Relaxed structures: P-3m1 PtS2(0001) on Fm-3m HfO2(111)

1 cell of PtS2(0001) on 1 of HfO2(111), with [1-210] along [10-1]; the film is strained by +0.2% and +0.2% in the plane and −0.3% along its normal. The learned potential PET-MAD placed the film on the substrate, for up to three pairs of terminations. DFT then relaxed up to 6 Å on each side of the interface, with the rest of the substrate held and the rest of the film rigid, and the same atoms of each slab alone.

The interface (7 Hf, 14 O, 5 Pt and 10 S atoms), relaxed in r2SCAN+rVV10:
36
Lattice="3.5624 0 0 -1.7812 3.0851 0 0 0 57.6" pbc="T T F"
O 0.002 2.056 6.84
Hf 1.778 3.079 7.638
O 1.782 1.027 8.371
O 1.781 3.083 9.773
Hf 1.775 1.026 10.514
O 0 2.055 11.242
O 1.781 1.028 12.71
Hf 0 2.057 13.437
O 0 0 14.164
O 0 2.057 15.618
Hf 0 0 16.346
O 1.781 1.028 17.073
O 0 0 18.527
Hf 1.781 1.028 19.254
O 0 2.057 19.981
O 1.782 1.028 21.449
Hf 0 2.057 22.182
O 0 0 22.918
O 0 2.057 24.329
Hf 0 0 25.064
O 1.782 1.028 25.822
S 0.001 0.001 28.016
Pt 0.001 2.058 29.219
S 1.783 1.029 30.443
S 0.001 0.001 33.092
Pt 0.001 2.058 34.313
S 1.783 1.03 35.534
S 0.001 0.001 38.169
Pt 0.001 2.058 39.39
S 1.783 1.03 40.611
S 0.001 0.001 43.245
Pt 0.001 2.058 44.466
S 1.783 1.03 45.687
S -1.778 3.081 48.316
Pt 0.006 2.051 49.525
S 1.786 1.023 50.758

The strained slab of P-3m1 PtS2(0001) alone (5 Pt and 10 S atoms), relaxed in r2SCAN+rVV10:
15
Lattice="3.5624 0 0 -1.7812 3.0851 0 0 0 35.84" pbc="T T F"
S 0.005 0.002 6.551
Pt 0.005 2.058 7.784
S 1.785 1.031 8.995
S 0.004 0.003 11.623
Pt 0.004 2.059 12.844
S 1.785 1.031 14.065
S 0.004 0.003 16.699
Pt 0.004 2.059 17.92
S 1.785 1.031 19.141
S 0.004 0.003 21.775
Pt 0.004 2.059 22.997
S 1.785 1.031 24.218
S -1.775 3.082 26.846
Pt 0.008 2.052 28.056
S 1.789 1.025 29.289
